Relaxed structures: R-3 MgTiO3(01-12) on R-3c Al6Ge5(10-11)

2 cells of MgTiO3(01-12) on 1 of Al6Ge5(10-11), with [20-2-1] along [1-10-1]; the film is strained by +4.9% and +0.9% in the plane and −1.8% along its normal. The learned potential PET-MAD placed the film on the substrate, for up to three pairs of terminations. DFT then relaxed up to 6 Å on each side of the interface, with the rest of the substrate held and the rest of the film rigid, and the same atoms of each slab alone.

The interface (36 Al, 30 Ge, 20 Mg, 60 O and 20 Ti atoms), relaxed in r2SCAN+rVV10:
166
Lattice="7.6489 0 0 -0.8778 7.5983 0 0 0 53.76" pbc="T T F"
Ge 6.705 1.045 7.018
Ge 3.734 4.057 7.335
Al 6.128 3.393 7.393
Al 4.457 6.586 7.534
Ge -0.394 5.582 8.22
Al 1.026 0.563 8.433
Ge 2.398 2.587 9.027
Al 5.067 4.872 9.405
Al 6.184 1.142 9.588
Ge 3.461 6.913 9.832
Al 0.392 3.788 9.977
Al 1.079 6.358 10.365
Al 3.818 1.624 10.877
Ge 5.846 3.264 11.17
Ge 0.318 0.432 11.297
Al 4.148 5.343 11.8
Ge 1.823 4.623 12.197
Al 1.305 2.208 12.798
Ge 5.86 6.576 13.001
Ge 3.542 0.972 13.328
Al 5.129 3.052 13.539
Al -0.061 5.067 13.97
Al 2.443 6.189 14.191
Al 5.78 0.607 14.622
Ge -0.282 2.686 14.833
Ge 4.171 4.681 15.16
Al 1.955 1.45 15.363
Ge 0.559 6.633 15.964
Al 5.868 5.841 16.565
Ge 2.913 3.269 16.768
Ge 5.261 0.324 17.095
Al 7.145 2.139 17.306
Al 1.217 4.813 17.737
Al 2.043 7.429 17.959
Al 4.641 2.504 18.389
Ge 6.526 4.32 18.6
Ge 1.225 1.374 18.927
Al 5.041 6.4 19.13
Ge 2.701 5.608 19.731
Al 2.183 3.193 20.332
Ge 6.738 7.561 20.535
Ge 4.42 1.957 20.862
Al 6.007 4.037 21.073
Al 0.817 6.053 21.504
Al 3.321 7.174 21.726
Al 6.657 1.592 22.156
Ge 0.596 3.671 22.367
Ge 5.049 5.666 22.694
Al 2.833 2.436 22.897
Ge 2.438 0.027 23.616
Al 6.847 6.805 24.005
Ge 3.728 4.292 24.253
Ge 6.106 1.292 24.596
Al 0.371 3.045 24.812
Al 2.275 5.836 25.513
Al 5.541 3.599 25.72
Al 3.869 0.903 25.796
Ge -0.129 5.291 26.106
Al 5.969 7.311 26.468
Ge 1.992 2.395 26.579
Ge 3.682 6.662 27.619
Ge 0.755 0.867 28.074
Ge 4.919 3.275 28.058
Al 2.56 4.29 28.179
Al 6.214 5.325 28.303
Al 6 1.183 28.629
O 2.041 4.115 29.881
O 6.869 5.488 29.963
O 6.18 0.396 30.188
O 3.523 1.579 30.299
Ti 3.98 3.329 30.426
Mg 0.201 3.391 30.449
Mg 3.463 7.228 30.476
Ti -0.294 7.321 30.489
O 1.437 6.959 31.051
O 5.788 3.21 31.168
O 4.146 5.33 31.167
O 0.775 1.563 31.29
Mg 2.065 5.101 31.866
Ti 5.853 5.091 31.908
Mg 6.248 1.337 31.968
Ti 2.522 1.369 31.973
O 6.439 6.87 32.227
O 2.981 3.147 32.261
O 0.208 4.341 32.304
O 4.429 0.5 32.393
O 5.523 4.524 33.638
O 2.154 0.679 33.683
O 2.697 5.697 33.74
O 6.968 1.924 33.751
Ti -0.137 3.693 34.038
Mg 3.668 3.713 34.072
Mg -0.583 7.488 34.058
Ti 3.228 7.459 34.082
O 1.562 3.463 34.747
O 4.963 7.261 34.754
O 4.277 1.852 34.875
O 0.011 5.631 34.866
Mg 2.173 1.605 35.546
Mg 5.559 5.404 35.546
Ti 5.989 1.621 35.556
Ti 1.726 5.42 35.556
O 0.309 0.784 35.943
O 6.542 3.387 35.865
O 3.695 4.583 35.943
O 2.279 7.186 35.865
O 5.667 1.003 37.287
O 1.404 4.802 37.287
O 2.821 2.196 37.364
O 6.207 5.995 37.364
Ti -0.013 0.163 37.673
Mg 3.803 0.179 37.684
Mg -0.46 3.979 37.684
Ti 3.373 3.962 37.673
O 5.08 3.734 38.373
O 0.817 7.533 38.373
O 0.156 2.119 38.48
O 3.542 5.918 38.48
Ti 1.862 1.89 39.18
Mg 5.695 1.874 39.17
Mg 1.432 5.673 39.17
Ti 5.248 5.689 39.18
O 2.415 3.656 39.489
O 5.801 7.455 39.489
O 3.831 1.053 39.567
O -0.432 4.853 39.567
O 1.54 1.272 40.91
O 4.926 5.072 40.91
O 6.343 2.466 40.987
O 2.08 6.265 40.987
Ti 3.509 0.432 41.297
Mg 7.325 0.449 41.308
Mg 3.062 4.248 41.308
Ti 6.895 4.231 41.297
O 5.216 0.205 41.997
O 0.953 4.004 41.997
O 3.657 2.394 42.089
O -0.607 6.193 42.089
Mg 1.584 2.145 42.771
Ti 5.366 2.169 42.791
Mg 4.97 5.944 42.771
Ti 1.102 5.968 42.791
O 2.534 0.138 43.114
O 5.919 3.937 43.114
O 7.365 1.371 43.219
O 3.102 5.17 43.219
O 5.006 1.544 44.479
O 0.743 5.343 44.479
O 2.168 2.813 44.561
O 5.554 6.612 44.561
Mg 3.246 0.587 44.971
Ti 7.065 0.858 44.981
Mg 6.632 4.386 44.971
Ti 2.802 4.657 44.981
O 1.1 0.457 45.682
O 4.485 4.256 45.682
O 7.126 2.596 45.826
O 2.863 6.395 45.826
Ti 1.563 2.462 46.258
Ti 4.948 6.261 46.258
Mg 5.025 2.311 46.358
Mg 0.762 6.11 46.358
O 5.936 0.413 46.675
O 1.672 4.212 46.675
O 3.155 1.755 46.75
O 6.54 5.554 46.75

The strained slab of R-3 MgTiO3(01-12) alone (20 Mg, 60 O and 20 Ti atoms), relaxed in r2SCAN+rVV10:
100
Lattice="7.6489 0 0 -0.8778 7.5983 0 0 0 30.24" pbc="T T F"
O 6.341 0.328 6.801
O 2.077 4.128 6.801
O 3.556 1.658 6.864
O 6.941 5.457 6.864
Mg 0.207 3.565 7.184
Mg 3.592 7.365 7.184
Ti 3.667 3.406 7.293
Ti -0.597 7.205 7.293
O 5.744 3.273 7.71
O 1.481 7.072 7.71
O 0.743 1.617 7.872
O 4.128 5.416 7.872
Ti 2.425 1.212 8.559
Mg 6.242 1.494 8.569
Ti 5.811 5.011 8.559
Mg 1.979 5.293 8.569
O 3.064 3.049 8.992
O 6.45 6.848 8.992
O 4.492 0.535 9.063
O 0.228 4.334 9.063
O 2.127 0.696 10.321
O 5.513 4.495 10.321
O 6.956 1.935 10.425
O 2.693 5.734 10.425
Ti -0.132 3.7 10.752
Mg 3.655 3.717 10.778
Mg -0.608 7.516 10.777
Ti 3.254 7.499 10.752
O 1.576 3.474 11.454
O 4.962 7.274 11.454
O 4.269 1.849 11.568
O 0.005 5.648 11.568
Mg 2.172 1.625 12.236
Ti 5.988 1.641 12.246
Ti 1.725 5.44 12.246
Mg 5.558 5.424 12.236
O 0.308 0.804 12.633
O 6.541 3.406 12.555
O 3.694 4.603 12.633
O 2.278 7.206 12.555
O 5.666 1.023 13.976
O 1.403 4.822 13.976
O 2.82 2.216 14.053
O 6.206 6.015 14.053
Ti -0.014 0.182 14.363
Mg 3.802 0.2 14.374
Mg -0.461 3.999 14.374
Ti 3.372 3.982 14.363
O 5.079 3.754 15.063
O 0.816 7.553 15.063
O 0.155 2.139 15.169
O 3.541 5.938 15.169
Ti 1.861 1.91 15.87
Mg 5.694 1.894 15.86
Mg 1.431 5.693 15.86
Ti 5.247 5.709 15.87
O 2.414 3.676 16.178
O 5.8 7.475 16.178
O 3.83 1.073 16.256
O -0.433 4.873 16.256
O 1.539 1.292 17.6
O 4.924 5.092 17.6
O 6.342 2.486 17.677
O 2.079 6.285 17.677
Ti 3.508 0.452 17.986
Mg 7.324 0.469 17.997
Mg 3.061 4.268 17.997
Ti 6.894 4.251 17.986
O 5.215 0.225 18.686
O 0.952 4.024 18.686
O 3.656 2.414 18.778
O -0.608 6.213 18.778
Mg 1.583 2.165 19.461
Ti 5.365 2.189 19.481
Ti 1.101 5.988 19.481
Mg 4.969 5.964 19.461
O 2.532 0.158 19.804
O 5.918 3.957 19.804
O 7.364 1.391 19.909
O 3.101 5.19 19.909
O 5.005 1.564 21.169
O 0.742 5.363 21.169
O 2.167 2.833 21.25
O 5.553 6.632 21.25
Mg 3.245 0.607 21.66
Ti 7.064 0.878 21.671
Mg 6.63 4.406 21.66
Ti 2.801 4.677 21.671
O 1.099 0.477 22.371
O 4.484 4.276 22.371
O 7.125 2.616 22.516
O 2.862 6.415 22.516
Ti 1.562 2.482 22.948
Ti 4.947 6.281 22.948
Mg 5.024 2.33 23.048
Mg 0.761 6.13 23.048
O 5.934 0.433 23.364
O 3.154 1.775 23.44
O 1.671 4.232 23.364
O 6.539 5.574 23.44
